Relaxed surfaces of AlCo2Si2 (P-3m1)

Miller indices refer to the conventional cell with roughly a = 3.9 Å, c = 4.6 Å. A slab's termination, or an adsorbate's site, needn't be the most stable one. Unless it was free, the lattice is the bulk crystal's, which may come from another functional.

A (0001) slab (2 Al, 4 Co and 4 Si atoms), relaxed in RPBE:
10
Lattice="3.9594 0 0 -1.9797 3.4289 0 0 0 21.904" pbc="T T F"
Si 0 2.286 7.086
Co 1.98 1.143 7.831
Al 0 0 8.536
Co 0 2.286 9.414
Si 1.98 1.143 10.207
Si 0 2.286 11.697
Co 1.98 1.143 12.49
Al 0 0 13.368
Co 0 2.286 14.073
Si 1.98 1.143 14.818

A (0001) slab with CO2H added as an adsorbate (6 Al, 1 C, 12 Co, 1 H, 2 O and 12 Si atoms), relaxed in RPBE with the first 15 atoms held:
34
Lattice="0 6.8578 0 -5.9391 3.4289 0 0 0 21.904" pbc="T T F"
Si -3.959 2.286 5.836
Si 0 2.286 5.836
Si -1.98 5.715 5.836
Co -1.98 1.143 6.581
Co -3.959 4.572 6.581
Co 0 4.572 6.581
Al 0 0 7.286
Al -1.98 3.429 7.286
Al -3.959 6.858 7.286
Co -3.959 2.286 8.164
Co 0 2.286 8.164
Co -1.98 5.715 8.164
Si -1.98 1.143 8.957
Si -3.959 4.572 8.957
Si 0 4.572 8.957
Si -3.952 2.297 10.428
Si -0.007 2.283 10.435
Si -1.967 5.717 10.428
Co -3.977 4.586 11.238
Co -5.937 7.98 11.238
Co -1.948 1.162 11.286
Al -3.977 6.849 12.002
Al 0 0.044 12.072
Al -1.943 3.409 12.074
Co -1.982 5.715 12.797
Co -3.962 9.143 12.796
Co -5.856 5.764 13.056
Si -3.847 4.518 13.522
Si -5.93 8.127 13.521
Si -2.176 7.89 13.596
C -0.361 2.081 14.862
O -1.467 1.443 15.187
H -4.84 6.353 15.696
O -5.65 5.886 15.976

A (0001) slab with CO2H added as an adsorbate (6 Al, 1 C, 12 Co, 1 H, 2 O and 12 Si atoms), relaxed in RPBE with the first 15 atoms held:
34
Lattice="0 6.8578 0 -5.9391 3.4289 0 0 0 21.904" pbc="T T F"
Si -3.959 2.286 5.836
Si 0 2.286 5.836
Si -1.98 5.715 5.836
Co -1.98 1.143 6.581
Co -3.959 4.572 6.581
Co 0 4.572 6.581
Al 0 0 7.286
Al -1.98 3.429 7.286
Al -3.959 6.858 7.286
Co -3.959 2.286 8.164
Co 0 2.286 8.164
Co -1.98 5.715 8.164
Si -1.98 1.143 8.957
Si -3.959 4.572 8.957
Si 0 4.572 8.957
Si -0.006 2.284 10.449
Si -1.979 5.712 10.449
Si -3.962 9.134 10.446
Co -3.962 4.567 11.244
Co -0.005 4.567 11.222
Co -1.98 7.996 11.222
Al -1.985 3.427 12.16
Al -3.962 6.85 12.158
Al 0 6.856 12.159
Co -0.004 2.282 12.774
Co -1.981 5.711 12.774
Co -3.962 9.141 12.76
Si -5.932 7.995 13.569
Si -1.991 7.995 13.569
Si -3.961 4.578 13.693
O -3.963 4.379 15.414
O -3.946 6.541 16.188
C -3.953 5.342 16.368
H -3.952 4.866 17.369

A (0001) slab with CO2H added as an adsorbate (6 Al, 1 C, 12 Co, 1 H, 2 O and 12 Si atoms), relaxed in RPBE with the first 15 atoms held:
34
Lattice="0 6.8578 0 -5.9391 3.4289 0 0 0 21.904" pbc="T T F"
Si -3.959 2.286 5.836
Si 0 2.286 5.836
Si -1.98 5.715 5.836
Co -1.98 1.143 6.581
Co -3.959 4.572 6.581
Co 0 4.572 6.581
Al 0 0 7.286
Al -1.98 3.429 7.286
Al -3.959 6.858 7.286
Co -3.959 2.286 8.164
Co 0 2.286 8.164
Co -1.98 5.715 8.164
Si -1.98 1.143 8.957
Si -3.959 4.572 8.957
Si 0 4.572 8.957
Si -3.959 2.29 10.439
Si -0.007 2.287 10.442
Si -1.972 5.716 10.442
Co -3.959 4.573 11.2
Co -5.929 8.006 11.262
Co -1.989 8.005 11.262
Al -1.99 3.42 12.12
Al -3.959 6.881 12.062
Al -5.928 10.278 12.121
Co -0.017 2.27 12.761
Co -3.959 2.363 12.847
Co -1.962 5.698 12.762
Si -3.959 4.68 13.518
Si -0.038 4.5 13.661
Si -1.941 7.929 13.661
C -3.959 8.814 14.837
O -5.157 8.07 15.145
O -2.761 8.071 15.145
H -3.96 2.824 15.509

A (0001) slab with CO2H added as an adsorbate (6 Al, 1 C, 12 Co, 1 H, 2 O and 12 Si atoms), relaxed in RPBE with the first 15 atoms held:
34
Lattice="0 6.8578 0 -5.9391 3.4289 0 0 0 21.904" pbc="T T F"
Si -3.959 2.286 5.836
Si 0 2.286 5.836
Si -1.98 5.715 5.836
Co -1.98 1.143 6.581
Co -3.959 4.572 6.581
Co 0 4.572 6.581
Al 0 0 7.286
Al -1.98 3.429 7.286
Al -3.959 6.858 7.286
Co -3.959 2.286 8.164
Co 0 2.286 8.164
Co -1.98 5.715 8.164
Si -1.98 1.143 8.957
Si -3.959 4.572 8.957
Si 0 4.572 8.957
Si -1.984 5.727 10.413
Si -0.002 2.283 10.466
Si -3.966 9.141 10.466
Co -1.985 1.155 11.222
Co -3.986 4.568 11.232
Co -5.924 7.997 11.232
Al -1.985 3.415 12.09
Al -5.935 3.435 12.186
Al -3.975 6.864 12.183
Co -1.986 5.727 12.667
Co -5.926 5.718 12.826
Co -3.983 9.146 12.827
Si -1.986 1.151 13.556
Si -3.806 4.547 13.663
Si -0.166 4.546 13.662
O -3.156 4.527 15.477
O -0.823 4.523 15.48
C -1.99 4.596 16
H -1.991 4.734 17.096
